Relaxed crystal structures

Sr26InO27 (Fm-3m), relaxed in r2SCAN0:
{"group": "Fm-3m", "cell": {"a": 15.389}, "sites": [["Sr", "24e", 0.3336, 0, 0], ["Sr", "32f", 0.3333, 0.3333, 0.3333], ["Sr", "48h", 0, 0.1658, 0.1658], ["In", "4a", 0, 0, 0], ["O", "4b", 0.5, 0.5, 0.5], ["O", "24e", 0.166, 0, 0], ["O", "32f", 0.1666, 0.1666, 0.1666], ["O", "48i", 0.5, 0.1665, 0.1665]]}

Sr26ScO27 (Fm-3m), relaxed in r2SCAN0:
{"group": "Fm-3m", "cell": {"a": 15.316}, "sites": [["Sr", "24e", 0.334, 0, 0], ["Sr", "32f", 0.3332, 0.3332, 0.3332], ["Sr", "48h", 0, 0.1652, 0.1652], ["Sc", "4a", 0, 0, 0], ["O", "4b", 0.5, 0.5, 0.5], ["O", "24e", 0.1467, 0, 0], ["O", "32f", 0.1663, 0.1663, 0.1663], ["O", "48i", 0.5, 0.166, 0.166]]}

Sr26ScO27 (Fm-3m), relaxed in r2SCAN:
{"group": "Fm-3m", "cell": {"a": 15.384}, "sites": [["Sr", "24e", 0.3339, 0, 0], ["Sr", "32f", 0.3331, 0.3331, 0.3331], ["Sr", "48h", 0, 0.1652, 0.1652], ["Sc", "4a", 0, 0, 0], ["O", "4b", 0.5, 0.5, 0.5], ["O", "24e", 0.147, 0, 0], ["O", "32f", 0.1663, 0.1663, 0.1663], ["O", "48i", 0.5, 0.166, 0.166]]}

BaSr26O27 (Fm-3m), relaxed in r2SCAN0:
{"group": "Fm-3m", "cell": {"a": 15.46}, "sites": [["Ba", "4a", 0, 0, 0], ["Sr", "24e", 0.3339, 0, 0], ["Sr", "32f", 0.3334, 0.3334, 0.3334], ["Sr", "48h", 0, 0.1676, 0.1676], ["O", "4b", 0.5, 0.5, 0.5], ["O", "24e", 0.172, 0, 0], ["O", "32f", 0.1666, 0.1666, 0.1666], ["O", "48i", 0.5, 0.167, 0.167]]}

Sr26PbO27 (Fm-3m), relaxed in r2SCAN0:
{"group": "Fm-3m", "cell": {"a": 15.418}, "sites": [["Sr", "24e", 0.3338, 0, 0], ["Sr", "32f", 0.3334, 0.3334, 0.3334], ["Sr", "48h", 0, 0.1664, 0.1664], ["Pb", "4a", 0, 0, 0], ["O", "4b", 0.5, 0.5, 0.5], ["O", "24e", 0.1693, 0, 0], ["O", "32f", 0.1665, 0.1665, 0.1665], ["O", "48i", 0.5, 0.1667, 0.1667]]}

Sr26CaO27 (Fm-3m), relaxed in r2SCAN0:
{"group": "Fm-3m", "cell": {"a": 15.377}, "sites": [["Sr", "24e", 0.3331, 0, 0], ["Sr", "32f", 0.3333, 0.3333, 0.3333], ["Sr", "48h", 0, 0.1658, 0.1658], ["Ca", "4a", 0, 0, 0], ["O", "4b", 0.5, 0.5, 0.5], ["O", "24e", 0.162, 0, 0], ["O", "32f", 0.1667, 0.1667, 0.1667], ["O", "48i", 0.5, 0.1664, 0.1664]]}

Sr26MnO27 (Fm-3m), relaxed in r2SCAN0:
{"group": "Fm-3m", "cell": {"a": 15.342}, "sites": [["Sr", "24e", 0.3331, 0, 0], ["Sr", "32f", 0.3332, 0.3332, 0.3332], ["Sr", "48h", 0, 0.1648, 0.1648], ["Mn", "4a", 0, 0, 0], ["O", "4b", 0.5, 0.5, 0.5], ["O", "24e", 0.1582, 0, 0], ["O", "32f", 0.1666, 0.1666, 0.1666], ["O", "48i", 0.5, 0.1661, 0.1661]]}

Sr26LuO27 (Fm-3m), relaxed in r2SCAN0:
{"group": "Fm-3m", "cell": {"a": 15.347}, "sites": [["Sr", "24e", 0.3337, 0, 0], ["Sr", "32f", 0.3331, 0.3331, 0.3331], ["Sr", "48h", 0, 0.1662, 0.1662], ["Lu", "4a", 0, 0, 0], ["O", "4b", 0.5, 0.5, 0.5], ["O", "24e", 0.1509, 0, 0], ["O", "32f", 0.1664, 0.1664, 0.1664], ["O", "48i", 0.5, 0.1661, 0.1661]]}
